Relaxed structures: Fm-3m CaO(100) on I-42d AgInS2(110)

8 cells of CaO(100) on 2 of AgInS2(110), with [01-1] along [1-11]; the film is strained by +3.9% and −2.3% in the plane and −0.1% along its normal. The learned potential PET-MAD placed the film on the substrate, for up to three pairs of terminations. DFT then relaxed up to 6 Å on each side of the interface, with the rest of the substrate held and the rest of the film rigid, and the same atoms of each slab alone.

The interface (22 Ag, 64 Ca, 22 In, 64 O and 44 S atoms), relaxed in r2SCAN+rVV10:
216
Lattice="6.9847 0 0 2.9049 13.3603 0 0 0 53.76" pbc="T T F"
S 2.33 0.765 6.605
S 7.275 7.445 6.605
S 4.901 4.124 7.119
S 2.861 10.804 7.119
In 5.379 6.461 7.616
In 3.339 13.141 7.616
Ag 2.694 2.942 7.655
Ag 7.639 9.622 7.655
Ag 3.2 0.148 8.881
Ag 8.145 6.828 8.881
S 5.764 0.765 9.131
In 5.97 3.222 9.137
S 3.724 7.445 9.131
In 3.93 9.902 9.137
S 1.252 4.226 9.246
S 6.197 10.906 9.246
S 2.403 0.873 11.228
In 2.472 3.355 11.216
S 4.822 4.103 11.167
Ag 4.97 6.637 11.234
S 7.348 7.553 11.228
In 7.417 10.035 11.216
S 2.782 10.783 11.167
Ag 2.93 13.317 11.234
S 1.37 4.209 13.249
S 6.314 10.889 13.249
In 3.492 0 13.291
S 5.831 0.801 13.334
Ag 5.965 3.34 13.291
In 1.452 6.68 13.291
S 3.791 7.481 13.334
Ag 3.925 10.02 13.291
S 2.339 0.801 15.327
S 7.284 7.481 15.327
In 0 0 15.369
Ag 2.472 3.34 15.369
S 4.862 4.209 15.412
In 4.945 6.68 15.369
Ag 7.417 10.02 15.369
S 2.822 10.889 15.412
Ag 3.492 0 17.447
S 5.882 0.869 17.404
In 5.965 3.34 17.447
Ag 1.452 6.68 17.447
S 3.842 7.549 17.404
In 3.925 10.02 17.447
S 1.319 4.141 17.489
S 6.264 10.821 17.489
Ag 0 0 19.525
In 2.472 3.34 19.525
S 4.811 4.141 19.482
Ag 4.945 6.68 19.525
In 7.417 10.02 19.525
S 2.772 10.821 19.482
S 2.39 0.869 19.567
S 7.334 7.549 19.567
In 3.492 0 21.603
S 5.831 0.801 21.645
Ag 5.965 3.34 21.603
S 1.37 4.209 21.56
In 1.452 6.68 21.603
S 3.791 7.481 21.645
Ag 3.925 10.02 21.603
S 6.314 10.889 21.56
S 2.336 0.895 23.597
S 7.228 7.548 23.573
In 0.022 0.032 23.67
S 4.756 4.174 23.686
In 4.928 6.634 23.66
Ag 7.527 10.147 23.7
S 2.972 10.919 23.752
Ag 2.289 3.491 23.863
Ag 6.306 13.133 25.537
Ag 8.257 6.616 25.633
S 3.729 7.56 25.622
S 5.788 0.82 25.685
In 4.228 9.981 25.687
In 5.68 3.299 25.812
S 1.05 4.074 25.982
S 6.564 10.672 26.035
Ag 0.618 0.017 27.124
Ag 5.364 6.674 27.268
S 4.471 4.299 27.71
S 3.103 10.881 27.679
S 2.815 0.712 27.816
In 2.239 3.059 27.896
S 7.596 7.325 27.954
In 7.957 9.714 27.964
O 1.657 3.18 29.958
O 8.104 9.875 30.141
Ca 6.764 4.828 30.369
Ca 3.178 8.027 30.442
Ca 3.57 1.351 30.476
Ca 6.924 1.388 30.466
Ca 3.373 4.801 30.507
Ca 6.542 8.098 30.509
Ca 3.001 11.487 30.471
Ca 6.351 11.529 30.486
O 5.204 3.035 30.642
O 4.955 6.454 30.591
O 4.801 9.747 30.603
O 8.178 13.111 30.597
O 1.59 6.337 30.686
O 4.615 13.112 30.682
O 3.111 8.139 32.844
O 6.976 1.447 32.863
O 3.411 1.451 32.867
Ca 1.631 3.107 32.918
Ca 5.141 3.091 32.875
O 3.308 4.728 32.877
O 6.815 4.746 32.854
Ca 1.477 6.429 32.881
Ca 4.976 6.425 32.89
O 6.643 8.117 32.87
Ca 4.789 9.782 32.871
Ca 8.283 9.781 32.889
O 2.95 11.421 32.871
O 6.505 11.433 32.861
Ca 4.657 13.13 32.902
Ca 8.171 13.11 32.878
Ca 3.439 1.425 35.258
Ca 6.931 1.425 35.258
O 1.619 3.095 35.258
O 5.112 3.095 35.258
Ca 3.292 4.766 35.258
Ca 6.784 4.766 35.258
O 1.472 6.436 35.258
O 4.965 6.436 35.258
Ca 3.145 8.106 35.258
Ca 6.638 8.106 35.258
O 4.818 9.776 35.258
O 8.31 9.776 35.258
Ca 2.998 11.446 35.258
Ca 6.491 11.446 35.258
O 4.671 13.116 35.258
O 8.164 13.116 35.258
O 3.439 1.425 37.651
O 6.931 1.425 37.651
Ca 1.619 3.095 37.651
Ca 5.112 3.095 37.651
O 3.292 4.766 37.651
O 6.784 4.766 37.651
Ca 1.472 6.436 37.651
Ca 4.965 6.436 37.651
O 3.145 8.106 37.651
O 6.638 8.106 37.651
Ca 4.818 9.776 37.651
Ca 8.31 9.776 37.651
O 2.998 11.446 37.651
O 6.491 11.446 37.651
Ca 4.671 13.116 37.651
Ca 8.164 13.116 37.651
Ca 3.439 1.425 40.043
Ca 6.931 1.425 40.043
O 1.619 3.095 40.043
O 5.112 3.095 40.043
Ca 3.292 4.766 40.043
Ca 6.784 4.766 40.043
O 1.472 6.436 40.043
O 4.965 6.436 40.043
Ca 3.145 8.106 40.043
Ca 6.638 8.106 40.043
O 4.818 9.776 40.043
O 8.31 9.776 40.043
Ca 2.998 11.446 40.043
Ca 6.491 11.446 40.043
O 4.671 13.116 40.043
O 8.164 13.116 40.043
O 3.439 1.425 42.436
O 6.931 1.425 42.436
Ca 1.619 3.095 42.436
Ca 5.112 3.095 42.436
O 3.292 4.766 42.436
O 6.784 4.766 42.436
Ca 1.472 6.436 42.436
Ca 4.965 6.436 42.436
O 3.145 8.106 42.436
O 6.638 8.106 42.436
Ca 4.818 9.776 42.436
Ca 8.31 9.776 42.436
O 2.998 11.446 42.436
O 6.491 11.446 42.436
Ca 4.671 13.116 42.436
Ca 8.164 13.116 42.436
Ca 3.439 1.424 44.819
Ca 6.932 1.424 44.819
O 1.617 3.097 44.81
O 5.11 3.097 44.81
Ca 3.293 4.764 44.819
Ca 6.785 4.764 44.819
O 1.471 6.437 44.81
O 4.963 6.437 44.81
Ca 3.146 8.104 44.819
Ca 6.638 8.104 44.819
O 4.816 9.777 44.81
O 8.308 9.777 44.81
Ca 2.999 11.444 44.819
Ca 6.491 11.444 44.819
O 4.669 13.117 44.81
O 8.162 13.117 44.81
O 3.439 1.423 47.143
O 6.931 1.423 47.143
O 3.292 4.763 47.143
O 6.784 4.763 47.143
O 3.145 8.103 47.143
O 6.637 8.103 47.143
O 2.998 11.443 47.143
O 6.49 11.443 47.143
Ca 1.62 3.093 47.174
Ca 5.112 3.093 47.174
Ca 1.473 6.433 47.174
Ca 4.965 6.433 47.174
Ca 4.818 9.773 47.174
Ca 8.31 9.773 47.174
Ca 4.671 13.114 47.174
Ca 8.164 13.114 47.174

The strained slab of Fm-3m CaO(100) alone (64 Ca and 64 O atoms), relaxed in r2SCAN+rVV10:
128
Lattice="6.9847 0 0 2.9049 13.3603 0 0 0 30.24" pbc="T T F"
Ca 3.444 1.426 6.804
Ca 6.936 1.426 6.804
O 1.624 3.096 6.824
O 5.116 3.096 6.824
Ca 3.297 4.766 6.804
Ca 6.789 4.766 6.804
O 1.477 6.436 6.824
O 4.969 6.436 6.824
Ca 3.15 8.106 6.804
Ca 6.642 8.106 6.804
O 4.822 9.776 6.824
O 8.314 9.776 6.824
Ca 3.003 11.446 6.804
Ca 6.495 11.446 6.804
O 4.675 13.116 6.824
O 8.168 13.116 6.824
O 3.443 1.427 9.143
O 6.936 1.427 9.143
O 3.296 4.767 9.143
O 6.789 4.767 9.143
O 3.15 8.107 9.143
O 6.642 8.107 9.143
O 3.003 11.447 9.143
O 6.495 11.447 9.143
Ca 1.624 3.096 9.152
Ca 5.116 3.096 9.152
Ca 1.477 6.436 9.152
Ca 4.969 6.436 9.152
Ca 4.822 9.776 9.152
Ca 8.315 9.776 9.152
Ca 4.676 13.116 9.152
Ca 8.168 13.116 9.152
Ca 3.444 1.427 11.531
Ca 6.936 1.427 11.531
O 1.624 3.097 11.531
O 5.116 3.097 11.531
Ca 3.297 4.767 11.531
Ca 6.789 4.767 11.531
O 1.477 6.437 11.531
O 4.969 6.437 11.531
Ca 3.15 8.107 11.531
Ca 6.642 8.107 11.531
O 4.822 9.777 11.531
O 8.315 9.777 11.531
Ca 3.003 11.447 11.531
Ca 6.495 11.447 11.531
O 4.676 13.117 11.531
O 8.168 13.117 11.531
O 3.444 1.427 13.924
O 6.936 1.427 13.924
Ca 1.624 3.097 13.924
Ca 5.116 3.097 13.924
O 3.297 4.767 13.924
O 6.789 4.767 13.924
Ca 1.477 6.437 13.924
Ca 4.969 6.437 13.924
O 3.15 8.107 13.924
O 6.642 8.107 13.924
Ca 4.822 9.777 13.924
Ca 8.315 9.777 13.924
O 3.003 11.447 13.924
O 6.495 11.447 13.924
Ca 4.676 13.117 13.924
Ca 8.168 13.117 13.924
Ca 3.444 1.427 16.317
Ca 6.936 1.427 16.317
O 1.624 3.097 16.317
O 5.116 3.097 16.317
Ca 3.297 4.767 16.317
Ca 6.789 4.767 16.317
O 1.477 6.437 16.317
O 4.969 6.437 16.317
Ca 3.15 8.107 16.317
Ca 6.642 8.107 16.317
O 4.822 9.777 16.317
O 8.315 9.777 16.317
Ca 3.003 11.447 16.317
Ca 6.495 11.447 16.317
O 4.676 13.117 16.317
O 8.168 13.117 16.317
O 3.444 1.427 18.71
O 6.936 1.427 18.71
Ca 1.624 3.097 18.71
Ca 5.116 3.097 18.71
O 3.297 4.767 18.71
O 6.789 4.767 18.71
Ca 1.477 6.437 18.71
Ca 4.969 6.437 18.71
O 3.15 8.107 18.71
O 6.642 8.107 18.71
Ca 4.822 9.777 18.71
Ca 8.315 9.777 18.71
O 3.003 11.447 18.71
O 6.495 11.447 18.71
Ca 4.676 13.117 18.71
Ca 8.168 13.117 18.71
Ca 3.444 1.425 21.093
Ca 6.936 1.425 21.093
O 1.622 3.098 21.084
O 5.114 3.098 21.084
Ca 3.297 4.766 21.093
Ca 6.789 4.766 21.093
O 1.475 6.438 21.084
O 4.968 6.438 21.084
Ca 3.15 8.106 21.093
Ca 6.643 8.106 21.093
O 4.821 9.778 21.084
O 8.313 9.778 21.084
Ca 3.003 11.446 21.093
Ca 6.496 11.446 21.093
O 4.674 13.118 21.084
O 8.166 13.118 21.084
O 3.443 1.425 23.417
O 6.935 1.425 23.417
Ca 1.624 3.095 23.447
Ca 5.116 3.095 23.447
O 3.296 4.765 23.417
O 6.788 4.765 23.417
Ca 1.477 6.435 23.447
Ca 4.97 6.435 23.447
O 3.149 8.105 23.417
O 6.642 8.105 23.417
Ca 4.823 9.775 23.447
Ca 8.315 9.775 23.447
O 3.002 11.445 23.417
O 6.495 11.445 23.417
Ca 4.676 13.115 23.447
Ca 8.168 13.115 23.447
